Relaxed crystal structures

CaVSiO5 (Cc), relaxed in r2SCAN+U:
{"group": "Cc", "cell": {"a": 6.535, "b": 8.67, "c": 6.969, "beta": 113.75}, "sites": [["Ca", "4a", 0, 0.1664, 0.25], ["V", "4a", 0.5023, 0.0058, 0.5136], ["Si", "4a", 0.0023, 0.1832, 0.7456], ["O", "4a", 0.5065, 0.0659, 0.7467], ["O", "4a", 0.189, 0.0653, 0.9036], ["O", "4a", 0.817, 0.0667, 0.5828], ["O", "4a", 0.3977, 0.2116, 0.3793], ["O", "4a", 0.6058, 0.2095, 0.1129]]}

NaVSi2O6 (C2/c), relaxed in r2SCAN+U:
{"group": "C2/c", "cell": {"a": 9.658, "b": 8.719, "c": 5.303, "beta": 106.69}, "sites": [["Na", "4e", 0, 0.301, 0.25], ["V", "4e", 0, 0.9065, 0.25], ["Si", "8f", 0.2921, 0.091, 0.2419], ["O", "8f", 0.1164, 0.0811, 0.1479], ["O", "8f", 0.3628, 0.2573, 0.3094], ["O", "8f", 0.3525, 0.0098, 0.015]]}

V2SiO4 (Fd-3m), relaxed in PBE+U:
{"group": "Fd-3m", "origin": 2, "cell": {"a": 8.33}, "sites": [["Si", "8a", 0.125, 0.125, 0.125], ["V", "16d", 0.5, 0.5, 0.5], ["O", "32e", 0.2404, 0.2404, 0.2404]]}

MgVSiO4 (Imma), relaxed in r2SCAN+U:
{"group": "Imma", "cell": {"a": 5.871, "b": 5.635, "c": 8.211}, "sites": [["V", "4a", 0, 0, 0], ["Mg", "4d", 0.25, 0.25, 0.75], ["Si", "4e", 0, 0.25, 0.374], ["O", "8h", 0, 0.0102, 0.2574], ["O", "8i", 0.2287, 0.25, 0.4915]]}

MnVSiO4 (Imma), relaxed in r2SCAN+U:
{"group": "Imma", "cell": {"a": 5.877, "b": 5.845, "c": 8.331}, "sites": [["V", "4a", 0, 0, 0], ["Mn", "4d", 0.25, 0.25, 0.75], ["Si", "4e", 0, 0.25, 0.3713], ["O", "8h", 0, 0.021, 0.2559], ["O", "8i", 0.2306, 0.25, 0.4853]]}

ZnVSiO4 (Imma), relaxed in r2SCAN+U:
{"group": "Imma", "cell": {"a": 5.871, "b": 5.67, "c": 8.277}, "sites": [["V", "4a", 0, 0, 0], ["Zn", "4d", 0.25, 0.25, 0.75], ["Si", "4e", 0, 0.25, 0.3737], ["O", "8h", 0, 0.0124, 0.2568], ["O", "8i", 0.2297, 0.25, 0.4877]]}

LiVSiO4 (Imma), relaxed in r2SCAN+U:
{"group": "Imma", "cell": {"a": 5.613, "b": 5.762, "c": 7.852}, "sites": [["V", "4a", 0, 0, 0], ["Li", "4d", 0.25, 0.25, 0.75], ["Si", "4e", 0, 0.25, 0.368], ["O", "8h", 0, 0.0154, 0.2496], ["O", "8i", 0.2403, 0.25, 0.4924]]}

CaVSiO4 (Imma), relaxed in r2SCAN+U:
{"group": "Imma", "cell": {"a": 6.011, "b": 6.027, "c": 8.482}, "sites": [["V", "4a", 0, 0, 0], ["Ca", "4d", 0.25, 0.25, 0.75], ["Si", "4e", 0, 0.25, 0.3657], ["O", "8h", 0, 0.0298, 0.2519], ["O", "8i", 0.2291, 0.25, 0.4781]]}
